Relaxed structures from a DFT study of HCO adsorbed on Al/Rh-terminated RhAl(110)

They can include metastable forms and reference structures, such as a clean host or a free molecule. Learned potentials proposed many of the starting structures, and made any amorphous part.

A slab (Al32CHORh32), relaxed in rev-vdW-DF2 with the first 32 atoms held:
67
Lattice="10.3569 0 0 -3.4523 9.7646 0 0 0 22.5" pbc="T T F"
Rh 0.863 1.221 6
Al 3.452 1.221 6
Rh 6.042 1.221 6
Al 8.631 1.221 6
Al 0 3.662 6
Rh 2.589 3.662 6
Al 5.178 3.662 6
Rh 7.768 3.662 6
Rh -0.863 6.103 6
Al 1.726 6.103 6
Rh 4.315 6.103 6
Al 6.905 6.103 6
Al -1.726 8.544 6
Rh 0.863 8.544 6
Al 3.452 8.544 6
Rh 6.042 8.544 6
Al 0 0 8.114
Rh 2.589 0 8.114
Al 5.178 0 8.114
Rh 7.768 0 8.114
Rh -0.863 2.441 8.114
Al 1.726 2.441 8.114
Rh 4.315 2.441 8.114
Al 6.905 2.441 8.114
Al -1.726 4.882 8.114
Rh 0.863 4.882 8.114
Al 3.452 4.882 8.114
Rh 6.042 4.882 8.114
Rh -2.589 7.324 8.114
Al 0 7.324 8.114
Rh 2.589 7.324 8.114
Al 5.179 7.324 8.114
Rh 0.869 1.23 10.206
Al 3.453 1.221 10.243
Rh 6.05 1.214 10.179
Al 8.63 1.216 10.243
Rh 2.562 3.669 10.219
Al 5.176 3.66 10.232
Rh 7.763 3.667 10.183
Rh -0.834 6.089 10.192
Al 1.733 6.115 10.241
Rh 4.313 6.105 10.185
Al 6.907 6.106 10.243
Al -1.731 8.538 10.234
Rh 0.864 8.543 10.185
Al 3.451 8.543 10.248
Rh 6.036 8.546 10.184
Al 0 3.656 10.264
Rh 4.328 2.443 12.221
Rh 9.468 2.435 12.236
Rh 6.029 4.882 12.247
Rh 7.759 7.328 12.241
Rh -0.867 9.744 12.238
Rh 2.581 7.318 12.254
Rh 4.309 9.76 12.256
Al 5.175 0.003 12.422
Al 6.896 2.438 12.437
Rh 0.786 4.89 12.393
Al 3.452 4.88 12.391
Al 8.583 4.902 12.421
Al -0.017 7.323 12.446
Al 5.179 7.325 12.441
Al 6.898 9.756 12.429
Al 1.777 2.372 12.622
C 1.091 4.173 14.207
O 1.527 2.994 14.435
H 0.839 4.749 15.121

A slab (Al32CHORh32), relaxed in rev-vdW-DF2 with the first 32 atoms held:
67
Lattice="10.3569 0 0 -3.4523 9.7646 0 0 0 22.5" pbc="T T F"
Rh 0.863 1.221 6
Al 3.452 1.221 6
Rh 6.042 1.221 6
Al 8.631 1.221 6
Al 0 3.662 6
Rh 2.589 3.662 6
Al 5.178 3.662 6
Rh 7.768 3.662 6
Rh -0.863 6.103 6
Al 1.726 6.103 6
Rh 4.315 6.103 6
Al 6.905 6.103 6
Al -1.726 8.544 6
Rh 0.863 8.544 6
Al 3.452 8.544 6
Rh 6.042 8.544 6
Al 0 0 8.114
Rh 2.589 0 8.114
Al 5.178 0 8.114
Rh 7.768 0 8.114
Rh -0.863 2.441 8.114
Al 1.726 2.441 8.114
Rh 4.315 2.441 8.114
Al 6.905 2.441 8.114
Al -1.726 4.882 8.114
Rh 0.863 4.882 8.114
Al 3.452 4.882 8.114
Rh 6.042 4.882 8.114
Rh -2.589 7.324 8.114
Al 0 7.324 8.114
Rh 2.589 7.324 8.114
Al 5.179 7.324 8.114
Rh 0.862 1.223 10.184
Al 3.455 1.224 10.243
Rh 6.07 1.207 10.191
Al 8.638 1.233 10.241
Al 0 3.661 10.247
Rh 2.585 3.664 10.184
Al 5.174 3.656 10.235
Rh 7.768 3.66 10.184
Rh -0.854 6.096 10.179
Al 1.726 6.098 10.243
Rh 4.321 6.112 10.205
Al 6.905 6.104 10.243
Al -1.729 8.543 10.232
Rh 0.859 8.549 10.183
Rh 6.015 8.551 10.219
Al 3.453 8.539 10.265
Rh 2.578 0 12.246
Rh 4.308 2.446 12.241
Rh 6.038 4.863 12.238
Rh -2.577 7.326 12.222
Rh 2.566 7.316 12.235
Rh 9.488 2.438 12.253
Rh 0.857 4.878 12.256
Al 5.133 0.019 12.422
Rh 7.695 0.009 12.393
Al 1.728 2.443 12.441
Al 6.889 2.442 12.444
Al 3.446 4.874 12.429
Al 8.628 4.887 12.422
Al -0.009 7.32 12.436
Al -3.451 9.764 12.389
Al 5.228 7.255 12.626
C 4.557 9.066 14.209
O 4.991 7.887 14.439
H 4.317 9.648 15.124

A slab (Al32CHORh32), relaxed in rev-vdW-DF2 with the first 32 atoms held:
67
Lattice="10.3569 0 0 -3.4523 9.7646 0 0 0 22.5" pbc="T T F"
Rh 0.863 1.221 6
Al 3.452 1.221 6
Rh 6.042 1.221 6
Al 8.631 1.221 6
Al 0 3.662 6
Rh 2.589 3.662 6
Al 5.178 3.662 6
Rh 7.768 3.662 6
Rh -0.863 6.103 6
Al 1.726 6.103 6
Rh 4.315 6.103 6
Al 6.905 6.103 6
Al -1.726 8.544 6
Rh 0.863 8.544 6
Al 3.452 8.544 6
Rh 6.042 8.544 6
Al 0 0 8.114
Rh 2.589 0 8.114
Al 5.178 0 8.114
Rh 7.768 0 8.114
Rh -0.863 2.441 8.114
Al 1.726 2.441 8.114
Rh 4.315 2.441 8.114
Al 6.905 2.441 8.114
Al -1.726 4.882 8.114
Rh 0.863 4.882 8.114
Al 3.452 4.882 8.114
Rh 6.042 4.882 8.114
Rh -2.589 7.324 8.114
Al 0 7.324 8.114
Rh 2.589 7.324 8.114
Al 5.179 7.324 8.114
Rh 0.883 1.194 10.194
Rh 6.023 1.235 10.197
Al 8.632 1.223 10.239
Rh 2.609 3.649 10.197
Al -0.005 3.664 10.242
Rh 7.76 3.668 10.184
Rh -0.863 6.105 10.188
Al 1.728 6.104 10.239
Rh 4.324 6.098 10.184
Al 3.456 8.54 10.242
Rh 6.043 8.545 10.188
Rh 0.832 8.555 10.195
Al 3.457 1.227 10.257
Al 5.184 3.669 10.275
Al 6.909 6.109 10.253
Al -1.737 8.529 10.252
Rh 7.781 0.009 12.244
Rh 9.472 2.442 12.241
Rh 0.868 4.898 12.244
Rh 2.597 7.303 12.241
Rh 4.294 2.41 12.336
Rh 6.054 4.901 12.266
Rh -2.574 7.346 12.266
Rh 2.652 0.089 12.412
Al 6.903 2.449 12.433
Al 1.641 2.485 12.358
Al -1.71 4.892 12.44
Al 3.46 4.883 12.433
Al 5.183 7.341 12.44
Al 1.796 9.699 12.359
Al 0.008 0.005 12.46
Al 0.003 7.333 12.461
C 3.093 0.723 14.251
O 3.806 1.732 14.457
H 2.721 0.204 15.163
